Relaxed structures: P-43m Cu3TaS4(110) on Fd-3m Si(110)

3 cells of Cu3TaS4(110) on 6 of Si(110), with [1-1-1] along [1-1-1]; the film is strained by −0.3% and −0.3% in the plane and +0.5% along its normal. The learned potential PET-MAD placed the film on the substrate, for up to three pairs of terminations. DFT then relaxed up to 6 Å on each side of the interface, with the rest of the substrate held and the rest of the film rigid, and the same atoms of each slab alone.

The interface (45 Cu, 12 H, 60 S, 144 Si and 15 Ta atoms), relaxed in r2SCAN+rVV10:
276
Lattice="7.6806 5.431 0 -7.6806 10.862 0 0 0 56" pbc="T T F"
H 0.008 2.223 6.55
H -1.909 4.58 6.55
H 1.932 4.58 6.55
H 5.772 4.58 6.55
H -3.832 7.654 6.55
H 0.008 7.654 6.55
H 3.848 7.654 6.55
H -5.749 10.012 6.55
H -1.909 10.011 6.55
H 1.932 10.011 6.55
H -3.832 13.085 6.55
H 0.008 13.085 6.55
Si 0.008 1.355 7.767
Si -1.913 5.451 7.766
Si 1.927 5.451 7.766
Si 5.768 5.451 7.766
Si -3.832 6.786 7.767
Si 0.008 6.786 7.767
Si 3.849 6.786 7.767
Si -5.753 10.882 7.766
Si -1.913 10.882 7.766
Si 1.928 10.882 7.766
Si -3.832 12.217 7.767
Si 0.008 12.217 7.767
Si 0.006 2.723 9.666
Si 3.846 2.723 9.666
Si -1.913 4.077 9.665
Si 1.927 4.077 9.665
Si 5.767 4.077 9.665
Si -3.834 8.154 9.666
Si 0.006 8.154 9.666
Si 3.846 8.154 9.666
Si -5.754 9.508 9.665
Si -1.914 9.508 9.665
Si 1.927 9.508 9.665
Si 0.006 13.585 9.666
Si 0.004 1.359 11.579
Si -1.918 5.435 11.58
Si 1.922 5.435 11.58
Si 5.763 5.435 11.58
Si -3.836 6.79 11.579
Si 0.004 6.79 11.579
Si 3.844 6.79 11.579
Si -5.758 10.866 11.58
Si -1.918 10.866 11.58
Si 1.922 10.866 11.58
Si -3.836 12.221 11.579
Si 0.004 12.221 11.579
Si 0 2.716 13.493
Si 3.84 2.716 13.493
Si -1.92 4.073 13.493
Si 1.92 4.073 13.493
Si 5.76 4.073 13.493
Si -3.84 8.147 13.493
Si 0 8.146 13.493
Si 3.84 8.146 13.493
Si -5.76 9.504 13.493
Si -1.92 9.504 13.493
Si 1.92 9.504 13.493
Si 0 13.578 13.493
Si 0 1.358 15.413
Si -1.92 5.431 15.413
Si 1.92 5.431 15.413
Si 5.76 5.431 15.413
Si -3.84 6.789 15.413
Si 0 6.789 15.413
Si 3.84 6.789 15.413
Si -5.76 10.862 15.413
Si -1.92 10.862 15.413
Si 1.92 10.862 15.413
Si -3.84 12.22 15.413
Si 0 12.22 15.413
Si 0 2.716 17.334
Si 3.84 2.715 17.334
Si -1.92 4.073 17.334
Si 1.92 4.073 17.334
Si 5.76 4.073 17.334
Si -3.84 8.147 17.334
Si 0 8.146 17.334
Si 3.84 8.146 17.334
Si -5.76 9.504 17.334
Si -1.92 9.504 17.334
Si 1.92 9.504 17.334
Si 0 13.578 17.334
Si 0 1.358 19.254
Si -1.92 5.431 19.254
Si 1.92 5.431 19.254
Si 5.76 5.431 19.254
Si -3.84 6.789 19.254
Si 0 6.789 19.254
Si 3.84 6.789 19.254
Si -5.76 10.862 19.254
Si -1.92 10.862 19.254
Si 1.92 10.862 19.254
Si -3.84 12.22 19.254
Si 0 12.22 19.254
Si 0 2.716 21.174
Si 3.84 2.715 21.174
Si -1.92 4.073 21.174
Si 1.92 4.073 21.174
Si 5.76 4.073 21.174
Si -3.84 8.147 21.174
Si 0 8.146 21.174
Si 3.84 8.146 21.174
Si -5.76 9.504 21.174
Si -1.92 9.504 21.174
Si 1.92 9.504 21.174
Si 0 13.578 21.174
Si 0 1.358 23.094
Si -1.92 5.431 23.094
Si 1.92 5.431 23.094
Si 5.76 5.431 23.094
Si -3.84 6.789 23.094
Si 0 6.789 23.094
Si 3.84 6.789 23.094
Si -5.76 10.862 23.094
Si -1.92 10.862 23.094
Si 1.92 10.862 23.094
Si -3.84 12.22 23.094
Si 0 12.22 23.094
Si 1.944 4.027 24.94
Si 3.78 8.245 24.941
Si 0.005 2.714 25.007
Si -1.93 4.062 25.008
Si -3.807 8.136 25.043
Si -0.044 8.183 25.026
Si -5.733 9.495 25.023
Si -3.815 13.534 25.042
Si 0.043 13.546 25.042
Si -1.894 14.877 24.967
Si -1.929 9.58 25.099
Si 1.862 9.595 25.091
Si 1.914 5.498 26.726
Si 5.724 5.552 26.714
Si -0.075 6.64 26.848
Si 3.817 6.861 26.776
Si 0.029 1.349 26.909
Si -1.976 5.301 27.023
Si -3.836 6.807 27.015
Si -5.729 10.799 26.977
Si -3.824 12.22 27.011
Si -1.883 10.889 27.127
Si 1.918 10.875 27.129
Si 0.009 12.335 27.084
Si 0.008 8.385 28.305
Si 1.837 4.033 28.479
Si -1.762 3.502 28.606
Si 5.517 4.352 28.653
Si -0.082 14.06 28.823
Si 3.733 2.814 28.906
Si 3.926 7.788 28.929
Si -3.77 8.297 28.867
Si 2.01 9.296 28.945
Si 0.269 2.411 29.037
Si -1.797 9.595 29.154
Si -5.687 9.842 29.176
Cu 4.149 5.802 30.186
S -3.695 6.428 30.221
Cu -5.489 12.084 30.154
S 1.843 5.268 30.307
S -1.044 12.703 30.332
Cu 0.204 9.23 30.549
Ta 2.945 3.685 31.834
S -1.527 3.651 31.939
Ta -2.203 5.84 31.932
S -0.359 7.207 32.032
S 4.936 4.862 32.12
Cu 0.364 4.972 32.06
S -4.248 12.278 32.147
Ta 0.36 12.745 32.145
S -5.524 8.716 32.196
Cu 2.905 11.985 32.246
Cu -2.274 13.464 32.187
S 1.065 10.547 32.271
S 1.717 4.254 33.76
Cu 3.626 5.534 33.922
S -3.351 6.078 33.943
Cu 4.944 9.277 33.918
Cu 2.269 2.037 33.987
Cu -1.524 7.458 33.987
S 3.012 7.853 34.007
S -0.922 13.233 34.02
Cu 0.921 14.654 34.043
S 0.368 0.632 34.057
S -2.185 9.698 34.058
Cu -0.284 11.034 34.059
S -1.588 3.336 35.924
S 4.831 5.202 35.925
Cu 6.773 6.518 35.927
S -0.289 7.012 35.925
Ta 4.216 7.426 35.923
Cu 1.652 8.329 35.927
S -5.409 8.822 35.925
Ta -0.905 9.236 35.923
Cu -3.468 10.139 35.927
S 0.973 10.577 35.924
Ta -6.025 11.047 35.923
S -4.148 12.387 35.924
S 0.41 0.629 37.815
S 2.97 7.87 37.815
S -2.15 9.681 37.815
Cu 2.301 1.993 37.859
S 1.688 4.248 37.905
Cu 3.58 5.614 37.859
S -3.432 6.058 37.905
Cu -1.54 7.424 37.859
Cu 4.861 9.234 37.859
Cu -0.259 11.045 37.859
S -0.872 13.299 37.905
Cu 1.02 14.666 37.859
S -1.569 3.391 39.796
Ta 2.935 3.805 39.794
Cu 0.372 4.708 39.798
S 4.813 5.146 39.795
Ta -2.185 5.616 39.794
S -0.308 6.956 39.795
S -5.428 8.767 39.795
S 0.991 10.633 39.796
Cu 2.932 11.949 39.798
S -4.129 12.443 39.796
Ta 0.375 12.857 39.794
Cu -2.188 13.759 39.798
Cu 2.3 1.993 41.73
S 1.69 4.25 41.686
Cu 3.581 5.614 41.73
S -3.43 6.06 41.686
Cu -1.539 7.424 41.73
Cu 4.86 9.235 41.73
Cu -0.26 11.045 41.73
S -0.87 13.301 41.686
Cu 1.021 14.665 41.73
S 0.408 0.627 41.776
S 2.968 7.868 41.776
S -2.152 9.679 41.776
S -1.588 3.336 43.666
S 4.831 5.202 43.667
Cu 6.773 6.518 43.669
S -0.289 7.012 43.667
Ta 4.216 7.426 43.665
Cu 1.652 8.329 43.669
S -5.409 8.822 43.667
Ta -0.905 9.236 43.665
Cu -3.468 10.139 43.669
S 0.973 10.577 43.666
Ta -6.025 11.047 43.665
S -4.148 12.387 43.666
S 0.397 0.628 45.543
Cu 3.499 5.581 45.548
Cu -1.622 7.391 45.548
S 2.957 7.869 45.543
S -2.163 9.679 45.543
Cu 0.938 14.633 45.548
Cu 2.352 1.96 45.627
Cu 4.912 9.201 45.627
Cu -0.209 11.012 45.627
S 1.671 4.196 45.677
S -3.45 6.006 45.677
S -0.889 13.247 45.677
S 4.821 5.204 47.403
S -0.3 7.014 47.403
S -5.42 8.825 47.403
S -1.523 3.449 47.547
Cu 0.379 4.786 47.505
S 1.037 10.69 47.547
Cu 2.939 12.027 47.505
S -4.083 12.501 47.547
Cu -2.181 13.838 47.505
Ta 2.914 3.811 47.59
Ta -2.207 5.621 47.59
Ta 0.354 12.862 47.59
Cu 3.41 5.911 48.954
Cu -1.711 7.722 48.954
Cu 0.85 14.963 48.954
S 1.689 4.618 49.41
S -3.432 6.429 49.41
S -0.871 13.67 49.41

The strained slab of P-43m Cu3TaS4(110) alone (45 Cu, 60 S and 15 Ta atoms), relaxed in r2SCAN+rVV10:
120
Lattice="7.6806 5.431 0 -7.6806 10.862 0 0 0 33.6" pbc="T T F"
S 1.665 4.288 7.186
S -3.544 6.159 7.194
S -1.014 13.472 7.184
Cu 2.397 2.182 7.332
Cu 3.531 5.512 7.321
Ta -2.239 5.674 8.928
Ta 0.319 12.974 8.93
S -0.276 6.951 9.013
S 1.003 10.754 9.014
S -1.554 3.465 9.057
S 4.798 5.256 9.13
S -5.47 8.835 9.058
Cu 2.925 12.092 9.087
S -4.13 12.485 9.143
Cu -2.23 13.864 9.058
Ta 2.913 3.873 9.175
Cu 0.327 4.736 9.265
Cu -0.216 9.049 9.724
S -3.418 6.099 10.904
S -0.883 13.391 10.901
Cu 2.258 2.057 11.039
Cu 3.53 5.705 11.042
Cu -1.543 7.387 11.034
Cu 4.925 9.308 10.983
S -2.161 9.737 11.046
Cu -0.22 11.195 11.027
Cu 1.047 14.694 10.986
S 0.393 0.678 11.067
S 1.671 4.305 11.062
S 2.969 7.957 11.063
S -1.577 3.397 12.942
S 4.842 5.263 12.943
Cu 6.783 6.58 12.946
S -0.278 7.074 12.943
Ta 4.226 7.488 12.942
Cu 1.663 8.39 12.946
S -5.399 8.884 12.943
Ta -0.894 9.298 12.942
Cu -3.458 10.201 12.946
S 0.983 10.639 12.942
Ta -6.015 11.108 12.942
S -4.137 12.449 12.942
S 0.421 0.691 14.833
S 2.981 7.932 14.833
S -2.14 9.742 14.833
Cu 2.312 2.055 14.877
S 1.699 4.309 14.923
Cu 3.591 5.676 14.877
S -3.422 6.12 14.923
Cu -1.53 7.486 14.877
Cu 4.872 9.296 14.877
Cu -0.249 11.107 14.877
S -0.862 13.361 14.923
Cu 1.03 14.728 14.877
S -1.559 3.453 16.814
Ta 2.946 3.867 16.813
Cu 0.383 4.77 16.817
S 4.823 5.208 16.813
Ta -2.175 5.677 16.813
S -0.297 7.018 16.813
S -5.417 8.828 16.813
S 1.002 10.694 16.814
Cu 2.943 12.011 16.817
S -4.119 12.505 16.814
Ta 0.386 12.919 16.813
Cu -2.178 13.821 16.817
Cu 2.31 2.055 18.748
S 1.701 4.311 18.704
Cu 3.592 5.676 18.748
S -3.42 6.122 18.704
Cu -1.529 7.486 18.748
Cu 4.871 9.296 18.748
Cu -0.25 11.107 18.748
S -0.86 13.363 18.704
Cu 1.031 14.727 18.748
S 0.419 0.689 18.794
S 2.979 7.93 18.794
S -2.142 9.741 18.794
S -1.577 3.397 20.684
S 4.842 5.263 20.685
Cu 6.783 6.58 20.688
S -0.278 7.074 20.685
Ta 4.226 7.488 20.684
Cu 1.663 8.39 20.688
S -5.399 8.884 20.685
Ta -0.894 9.298 20.684
Cu -3.458 10.201 20.688
S 0.983 10.639 20.684
Ta -6.015 11.108 20.684
S -4.137 12.449 20.684
S 0.407 0.689 22.561
Cu 2.362 2.022 22.645
Cu 3.509 5.643 22.566
Cu -1.611 7.453 22.566
S 2.968 7.931 22.561
Cu 4.922 9.263 22.645
S -2.153 9.741 22.561
Cu -0.198 11.073 22.645
Cu 0.949 14.694 22.566
S 1.681 4.257 22.696
S -3.439 6.068 22.696
S -0.879 13.309 22.696
S 4.831 5.266 24.421
S -0.289 7.076 24.421
S -5.41 8.886 24.421
Cu 0.39 4.848 24.524
Cu 2.95 12.089 24.524
Cu -2.17 13.899 24.524
S -1.512 3.511 24.565
Ta 2.924 3.872 24.608
Ta -2.196 5.683 24.608
S 1.048 10.752 24.565
S -4.073 12.562 24.565
Ta 0.364 12.924 24.608
Cu 3.42 5.973 25.973
Cu -1.7 7.783 25.973
Cu 0.86 15.025 25.973
S 1.699 4.68 26.428
S -3.421 6.49 26.428
S -0.861 13.732 26.428
